Relaxed structures: amorphous La53Nb33Si14 oxide

A learned potential made each cell by melting and quenching, and DFT then relaxed it at 0 K.

A cell of the glass, with its volume free (La19Nb11O66Si5), relaxed in r2SCAN+rVV10:
101
Lattice="11.4707 0 0 0 11.4707 0 0 0 11.4707" pbc="T T T"
O 2.419 10.021 -0.001
O 3.59 4.529 0.073
O 2.319 1.23 0.267
O 8.996 4.314 0.308
La 0.436 2.849 0.603
O 11.456 5.311 0.659
O 9.716 1.197 0.775
O 6.134 4.172 0.841
O 9.079 7.094 0.931
O 11.402 10.014 0.975
O 8.416 10.181 0.995
O 3.874 7.687 1.18
O 6.051 9.235 1.202
O 6.458 0.534 1.344
Si 4.587 4.178 1.333
La 7.898 2.625 1.603
Nb 9.743 5.562 1.577
Si 6.986 10.505 1.714
La 1.974 6.22 1.917
O 4.324 2.768 2.152
O 1.776 3.854 2.15
La 2.065 11.128 2.181
O 10.36 3.359 2.36
O 4.148 5.18 2.579
Nb 4.68 8.608 2.584
O 0.246 1.027 2.736
O 4.315 10.439 2.735
La 9.886 10.743 2.717
O 8.488 4.963 2.927
O 11.085 6.497 3.071
O 7.254 10.535 3.355
O 0.477 9.094 3.465
Nb 2.921 3.429 3.619
La 5.251 1.029 3.714
O 2.921 1.463 3.724
O 5.87 7.798 3.737
O 3.11 7.992 3.739
O 7.028 2.789 3.817
O 9.412 8.495 3.834
Nb 10.943 2.444 3.856
Si 10.882 7.877 3.901
O 9.632 1.191 4.357
O 2.247 5.246 4.357
O 2.461 10.49 4.46
O 1.134 2.855 4.712
Nb 8.047 4.154 4.687
O 4.308 3.636 4.926
O 10.082 3.952 4.939
La 4.477 6.116 4.939
Nb 1.809 8.874 5.076
O 6.926 5.476 5.232
La 7.583 8.749 5.336
O 0.061 7.687 5.414
La 0.49 5.165 5.884
La 2.299 0.814 6.039
O 4.511 1.051 5.962
O 7.98 3.094 6.271
O 2.641 7.495 6.315
O 9.111 10.169 6.318
O 5.614 7.856 6.519
O 1.388 9.916 6.573
La 8.94 1.001 6.777
La 5.751 2.93 6.874
O 1.087 3.319 7.22
O 11.38 0.78 7.344
O 4.783 5.29 7.428
O 10.146 5.926 7.412
O 6.877 0.993 7.667
O 8.004 7.667 7.677
La 10.898 9.593 7.755
O 7.367 5.274 7.94
Si 2.445 7.235 7.933
Nb 5.841 6.742 7.971
O 1.951 5.684 8.113
Si 8.716 6.247 8.074
Nb 0.264 2.298 8.501
O 1.206 8.011 8.621
O 3.892 7.492 8.657
O 2.258 1.605 8.767
O 9.81 2.46 8.809
O 5.321 3.026 9.214
La 3.207 3.993 9.313
O 0.918 10.477 9.498
O 9.054 11.085 9.508
La 6.147 0.581 9.714
O 8.997 6.201 9.69
O 3.935 11.123 9.654
La 11.428 6.075 9.786
O 0.777 3.771 9.864
O 6.163 6.906 9.865
O 10.528 8.574 9.999
O 6.378 9.772 9.957
Nb 2.261 0.227 10.164
La 7.185 4.487 10.238
O 0.037 1.234 10.261
Nb 9.503 1.153 10.371
O 7.831 2.089 10.598
La 8.179 8.543 10.634
La 4.452 8.794 10.584
Nb 0.621 9.162 10.978
O 1.293 7.476 11.366

A cell of the glass, with its volume free (La18Nb12O67Si5), relaxed in r2SCAN+rVV10:
102
Lattice="11.4483 0 0 0 11.4483 0 0 0 11.4483" pbc="T T T"
O 9.942 1.646 0.103
O 9.907 9.353 0.118
O 1.309 8.15 0.341
O 3.935 10.924 0.529
O 5.333 7.577 0.622
La 7.578 0.925 0.738
Nb 9.519 7.689 0.806
O 7.755 3.323 1.245
O 4.715 4.016 1.402
O 0.995 0.133 1.511
O 11.389 3.132 1.793
O 1.315 6.136 1.849
La 2.344 3.62 1.897
Si 0.959 7.755 1.891
O 9.321 5.33 1.961
O 8.079 7.795 2.023
Nb 11.12 1.252 2.092
O 6.327 9.769 2.075
Nb 6.007 7.874 2.253
O 10.803 7.938 2.257
O 9.481 0.467 2.38
O 6.312 5.845 2.531
Nb 7.95 4.319 2.838
Si 5.117 4.746 2.773
O 6.633 0.838 2.852
O 1.754 8.613 2.969
La 2.782 10.737 3.111
O 3.032 1.871 3.174
O 4.502 8.061 3.344
Si 6.589 10.737 3.348
O 3.798 5.223 3.506
O 8.964 3.078 3.756
O 6.068 3.815 3.787
O 0.188 1.409 3.972
La 10.788 4.751 3.989
O 7.931 10.291 4.108
O 1.426 3.864 4.202
O 5.163 10.644 4.164
La 9.237 8.22 4.319
O 8.412 5.622 4.381
La 2.439 6.873 4.587
La 5.099 1.706 4.664
O 6.693 7.969 4.656
La 9.096 0.797 4.792
O 11.297 6.756 4.889
Nb 1.779 2.178 5.093
O 10.589 10.206 5.054
O 2.8 0.507 5.25
O 3.177 9.215 5.317
Nb 5.059 8.846 5.361
La 6.441 5.699 5.644
O 6.978 1.001 5.661
O 3.417 3.199 5.795
O 4.594 7.139 6.161
O 10.343 4.258 6.507
O 1.862 6.309 6.729
O 9.693 8.325 6.662
O 1.111 2.103 6.798
O 5.425 9.973 6.777
Nb 10.537 10.034 6.914
O 9.383 0.039 7.1
O 5.29 4.421 7.231
Si 4.178 3.254 7.254
La 11.145 6.581 7.279
La 3.215 10.816 7.344
O 4.737 1.718 7.369
O 7.962 5.625 7.494
O 0.908 9.998 7.468
O 7.831 2.773 7.638
La 6.858 0.495 7.821
Nb 9.182 3.923 7.891
La 3.418 6.577 8.267
O 3.264 3.706 8.542
O 7.366 9.28 8.661
O 3.256 8.857 9.01
O 10.285 9.439 8.974
La 1.385 2.451 9.25
O 10.121 2.647 9.192
O 9.683 5.303 9.192
O 5.835 6.729 9.176
Nb 7.606 6.211 9.31
O 1.065 6.965 9.329
O 5.009 11.174 9.319
O 2.528 0.387 9.463
O 8.695 0.315 9.721
O 11.428 0.469 9.716
La 1.022 9.743 9.943
Nb 8.601 9.674 9.929
Si 10.042 1.185 9.983
La 5.306 9.045 10.208
O 7.352 4.707 10.289
O 8.322 7.582 10.494
La 4.981 4.029 10.569
Nb 4.048 0.74 10.672
O 3.12 5.78 10.737
O 5.711 1.798 10.807
O 0.787 4.348 10.811
Nb 1.314 6.163 10.983
O 3.104 2.435 11.089
O 7.267 10.214 11.155
La 9.848 4.146 11.447
O 10.668 6.44 11.432

A cell of the glass, with its volume free (La19Nb11O66Si5), relaxed in r2SCAN+rVV10:
101
Lattice="11.3406 0 0 0 11.3406 0 0 0 11.3406" pbc="T T T"
Si 9.458 4.203 0.031
La 4.59 9.586 0.036
O 5.503 3.804 0.324
O 10.79 3.386 0.496
O 0.021 8.219 0.552
O 4.486 6.93 0.941
O 6.205 0.987 1.121
La 2.059 1.053 1.108
La 9.272 7.2 1.139
O 8.004 9.74 1.101
O 2.786 4.715 1.317
O 8.719 4.796 1.368
La 1.835 7.061 1.496
La 9.723 0.177 1.61
O 3.553 10.806 1.971
La 6.947 3.43 2.187
O 3.944 2.061 2.288
O 11.095 6.17 2.427
Si 5.271 6.832 2.378
O 9.063 2.1 2.526
O 6.765 7.531 2.506
Nb 5.182 0.619 2.688
O 5.428 5.266 2.837
O 0.534 0.104 2.885
O 1.232 2.592 2.859
La 10.541 3.963 2.949
O 5.852 10.122 2.911
O 9.336 8.407 3.131
Nb 7.636 9.338 3.231
O 1.406 8.408 3.302
O 4.292 7.62 3.44
La 3.367 3.99 3.526
O 8.48 10.981 3.558
O 6.336 1.726 3.726
O 8.196 3.922 4.201
La 3.065 9.56 4.228
Nb 0.874 1.29 4.304
La 11.074 7.471 4.501
O 4.242 0.406 4.596
O 1.474 5.381 4.784
La 8.274 1.51 5.01
O 10.733 2.191 5.003
O 2.221 2.572 5.147
O 7.437 8.995 5.072
O 10.103 5.314 5.223
O 4.015 5.524 5.358
O 1.817 0.116 5.465
Si 8.56 4.826 5.491
La 5.756 7.276 5.485
Si 2.547 6.054 5.829
O 4.765 2.765 5.884
O 7.496 5.911 5.905
Nb 3.577 1.41 6.027
O 2.248 7.635 6.038
O 4.572 9.411 6.241
O 9.613 11.17 6.275
O 9.708 8.308 6.44
La 0.322 3.962 6.621
O 8.754 3.678 6.678
Nb 8.526 9.768 6.715
O 6.867 11.023 6.728
O 2.393 5.343 7.312
O 4.95 6.711 7.579
O 4.295 0.518 7.739
O 2.555 2.434 7.658
La 4.556 4.363 7.707
O 6.81 8.626 7.71
Nb 5.423 10.162 7.668
O 0.007 5.562 8.168
O 8.299 1.371 8.394
O 1.566 11.155 8.425
Nb 8.478 3.115 8.538
O 10.505 2.868 8.6
O 6.551 3.354 8.568
La 9.893 7.206 8.6
La 2.532 7.622 8.62
O 8.926 9.94 8.58
O 7.687 6.183 8.867
La 10.588 0.379 8.966
Nb 6.214 7.201 9.042
O 4.44 9.013 8.995
Nb 2.599 1.126 9.071
O 0.439 8.692 9.296
O 6.353 10.756 9.736
O 3.54 3.559 9.925
O 5.036 5.903 9.876
La 0.858 4.285 10.025
O 1.299 1.853 10.213
La 5.943 1.768 10.278
O 2.345 6.045 10.408
O 3.764 0.57 10.532
O 9.088 8.349 10.469
Nb 7.98 9.863 10.491
O 8.389 3.278 10.552
O 10.014 5.49 10.554
O 6.504 8.295 10.597
O 8.954 0.144 10.725
Si 0.727 9.221 10.828
O 2.35 8.949 11.063
O 0.306 10.771 11.126
Nb 4.053 4.899 11.196

A cell of the glass, with its volume free (La18Nb12O67Si5), relaxed in r2SCAN+rVV10:
102
Lattice="11.3369 0 0 0 11.3369 0 0 0 11.3369" pbc="T T T"
La 9.854 4.872 0.112
O 2.797 7.994 0.095
O 0.938 4.287 0.157
O 4.397 0.636 0.34
Nb 1.794 6.449 0.304
La 9.634 8.953 0.641
Si 6.199 5.232 0.875
O 6.748 1.723 1.001
O 5.438 6.692 1.033
O 10.092 2.619 1.091
O 2.938 2.81 1.139
O 0.572 0.35 1.244
Nb 4.914 2.191 1.226
O 7.728 5.012 1.301
O 5.226 4.169 1.588
O 5.599 9.652 1.624
O 7.863 7.879 1.98
O 10.308 6.09 2.087
O 1.994 6.195 2.14
O 0.056 9.161 2.112
O 2.609 10.409 2.193
La 0.876 2.628 2.336
Nb 6.043 7.993 2.416
La 8.541 1.576 2.476
O 8.966 10.508 2.528
Nb 0.859 10.681 2.938
O 4.726 1.642 2.975
La 8.455 5.825 3.483
O 4.3 8.132 3.525
O 6.144 6.358 3.633
La 0.235 7.309 3.567
O 11.076 0.754 3.705
O 2.822 3.582 3.703
La 4.356 10.446 3.664
La 3.811 5.717 3.769
O 2.37 0.906 4.103
O 7.94 3.335 4.078
O 6.701 8.984 4.148
Nb 8.475 9.8 4.145
O 7.194 0.308 4.164
O 11.309 3.415 4.325
O 9.375 8.181 4.309
O 1.221 9.452 4.429
Nb 3.604 2.201 4.639
O 5.253 3.66 5.133
O 1.511 5.688 5.064
O 10.301 5.716 5.171
Si 0.228 4.684 5.291
O 4.936 0.859 5.385
Si 6.49 0.471 5.617
O 9.315 10.729 5.576
Nb 7.03 3.643 5.672
O 7.494 5.464 5.779
La 10.896 1.555 5.987
O 3.751 6.701 6.034
La 5.958 7.504 5.99
La 2.264 8.62 6.333
O 3.925 9.992 6.302
O 2.921 2.562 6.388
O 6.56 10.364 6.381
O 7.077 1.69 6.52
O 9.081 3.142 6.675
O 0.333 4.088 6.8
La 9.458 5.402 7.487
O 11.263 9.056 7.467
O 1.124 1.044 7.587
La 2.278 5.32 7.617
La 8.725 9.982 7.707
Si 2.56 1.745 7.78
O 7.057 3.993 7.829
O 7.872 7.565 7.751
O 5.146 8.442 7.946
Nb 4.93 10.365 8.015
O 3.754 0.709 8.207
O 9.434 0.806 8.221
Nb 8.292 2.339 8.323
O 4.62 5.031 8.281
O 0.043 6.361 8.415
O 2.177 7.888 8.643
O 2.489 3.138 8.709
O 6.616 10.855 8.747
Nb 0.32 8.209 9.049
Nb 5.667 3.905 9.262
O 6.752 2.165 9.442
Si 8.138 7.503 9.383
O 9.451 3.218 9.478
O 9.5 8.455 9.53
O 8.635 6.013 9.741
O 4.358 9.905 9.816
La 4.639 7.446 9.973
O 7.005 8.202 10.295
O 0.379 9.771 10.257
O 2.867 5.458 10.358
La 10.624 1.016 10.543
O 1.591 1.639 10.521
O 4.449 3.064 10.487
O 6.168 5.164 10.549
Nb 2.412 3.297 10.714
O 0.133 7.074 11.033
La 6.473 10.93 11.044
O 8.875 11.012 11.15
La 2.47 10.579 11.222

A cell of the glass, with its volume free (La18Nb12O65Si4), relaxed in r2SCAN+rVV10:
99
Lattice="11.2456 0 0 0 11.2456 0 0 0 11.2456" pbc="T T T"
O 3.081 0.718 0.112
La 6.703 0.855 0.052
La 1.79 5.431 0.089
O 9.224 0.588 0.207
O 1.673 3.003 0.243
Nb 9.6 6.182 0.474
O 3.653 6.419 0.826
O 6.088 7.546 0.929
O 5.336 10.192 0.906
O 4.232 3.29 0.976
O 7.006 3.133 1.158
O 10.432 9.747 1.399
O 2.033 9.879 1.421
O 0.23 1.288 1.513
Nb 6.928 9.083 1.642
O 8.2 5.451 1.673
Nb 9.83 0.163 1.969
O 10.758 6.673 1.978
O 8.509 7.972 1.975
Nb 1.488 2.52 2.286
O 5.736 1.205 2.436
O 9.281 2.18 2.486
O 1.416 4.37 2.501
Nb 8.165 3.604 2.565
O 8.101 10.793 2.57
Nb 5.005 2.933 2.686
O 5.609 4.801 2.702
La 3.951 10.77 2.663
O 3.127 1.825 2.834
La 4.627 6.948 2.797
La 0.497 8.637 3.007
O 5.814 9.127 3.243
Nb 8.713 6.714 3.425
O 11.037 10.932 3.571
O 9.285 4.878 3.864
O 0.546 2.31 3.963
O 7.08 3.005 3.957
O 2.974 8.535 4.016
O 7.051 6.687 4.16
O 4.538 3.131 4.523
O 9.729 7.838 4.506
La 7.089 0.588 4.565
La 0.4 4.669 4.681
O 1.043 6.937 4.724
O 4.76 0.059 4.803
O 3.578 6.064 4.819
Si 2.566 7.321 5.105
Nb 11.072 0.667 5.221
La 6.075 4.769 5.369
O 9.353 1.106 5.457
La 4.781 9.273 6.003
O 11.207 10.254 6.143
O 7.243 10.142 6.21
O 1.352 1.328 6.277
La 3.811 1.685 6.323
O 10.587 3.732 6.612
O 2.076 3.96 6.572
O 2.806 7.837 6.61
O 5.468 6.667 6.714
La 9.567 8.61 6.782
O 6.252 1.238 6.976
O 7.669 3.795 6.99
O 3.602 10.738 7.205
O 5.03 3.654 7.381
Nb 0.722 2.975 7.6
O 7.946 6.848 7.617
La 3.444 5.585 7.731
O 10.808 6.588 7.817
Si 6.394 7.17 7.959
Nb 7.074 10.943 8.029
O 6.135 8.788 8.092
La 1.511 10.724 8.1
Nb 6.616 2.893 8.245
O 11.095 1.434 8.37
La 9.24 4.996 8.45
O 8.746 10.143 8.438
O 0.11 8.841 8.648
O 2.524 2 8.771
O 7.731 1.383 8.986
Si 0.48 7.28 8.985
O 0.435 4.004 9.116
O 1.991 6.741 9.124
O 5.608 6.569 9.276
O 5.825 10.865 9.407
O 7.254 4.097 9.573
O 5.22 2.288 9.877
O 3.48 4.394 9.938
O 2.773 9.67 10.077
La 4.896 8.827 10.247
Nb 3.392 2.486 10.36
O 8.651 7.017 10.403
La 9.782 9.462 10.442
O 0.671 11.052 10.499
La 10.846 2.099 10.556
O 11.208 7.055 10.559
O 9.994 4.508 11.064
La 5.729 5.063 11.236
O 7.593 9.751 11.233
Si 2.086 10.627 11.208

A cell of the glass, with its volume free (La19Nb11O66Si5), relaxed in r2SCAN+rVV10:
101
Lattice="11.3832 0 0 0 11.3832 0 0 0 11.3832" pbc="T T T"
O 7.368 2.961 0.26
La 3.007 0.361 0.511
Nb 4.119 8.352 0.506
O 6.738 0.503 0.622
O 4.753 2.391 0.59
La 7.628 5.184 0.606
O 3.211 6.701 0.667
O 11.323 2.554 0.987
O 9.579 6.4 1.036
O 0.648 7.19 0.958
O 7.595 8.83 0.972
La 9.123 1.62 1.195
O 4.335 10.048 1.428
O 10.098 9.887 1.526
O 1.177 10.682 1.539
O 5.232 4.896 1.901
O 5.097 7.673 2.206
O 9.033 3.812 2.284
O 2.841 4.11 2.318
La 6.417 10.362 2.431
O 3.171 1.616 2.496
Si 11.225 10.588 2.45
Si 5.597 6.248 2.801
O 7.231 6.245 2.783
La 1.831 6.309 2.841
O 10.762 0.702 2.925
La 9.162 7.797 2.947
Nb 4.347 3.074 2.987
O 7.972 1.049 3.181
O 0.148 4.486 3.169
La 1.124 2.325 3.366
O 5.43 1.14 3.497
Si 9.964 4.211 3.537
O 6.391 3.325 3.843
O 11.262 7.157 3.928
O 11.239 9.769 3.858
Si 6.847 1.771 4.091
O 8.134 9.723 4.074
O 2.401 8.453 4.156
O 5.026 6.031 4.317
O 9.437 5.485 4.418
O 2.009 0.032 4.51
O 9.93 2.933 4.634
O 3.647 3.09 4.678
O 5.522 9.818 4.696
La 9.493 0.122 4.924
O 7.484 7.442 5.22
Nb 1.459 9.778 5.19
La 7.303 5.066 5.269
O 1.892 5.854 5.287
La 4.163 0.391 5.372
O 7.216 1.324 5.601
Nb 0.002 6.544 5.671
Nb 7 9.115 5.712
O 0.791 2.444 5.794
La 3.848 7.529 5.751
O 0.025 10.59 6.325
O 0.852 8.052 6.441
O 2.944 9.882 6.511
Nb 10.47 3.004 6.648
O 9.83 7.083 6.739
La 2.263 4.036 6.8
O 11.307 4.888 6.751
O 8.284 10.135 6.777
O 8.787 3.836 6.994
O 5.665 8.578 7.02
O 9.874 1.259 7.13
O 3.093 1.724 7.137
O 5.355 0.371 7.5
O 5.677 3.193 7.516
O 3.935 5.808 7.504
O 6.835 5.708 7.577
La 10.379 9.086 7.817
La 1.063 0.678 8.021
La 7.632 0.824 8.064
Nb 5.365 4.886 8.343
O 0.176 2.984 8.357
Nb 4.413 1.826 8.526
La 9.138 5.652 8.464
La 4.614 9.738 8.773
O 3.639 3.537 9.06
O 0.579 10.159 9.068
O 6.844 10.163 9.369
O 3.649 0.442 9.546
O 6.066 1.76 9.737
O 10.952 7.055 9.743
O 7.892 7.025 9.998
O 9.386 9.402 10.051
O 9.872 1.699 10.242
O 5.609 5.073 10.175
O 1.419 1.607 10.318
Nb 11.36 2.788 10.521
O 9.847 4.54 10.479
Nb 7.673 8.814 10.499
O 5.425 8.266 10.584
O 2.854 9.28 10.8
O 1.067 4.628 10.947
La 0.286 9.232 11.107
Nb 11.053 5.966 11.242
La 3.515 4.504 11.347
Si 6.196 1.887 11.372
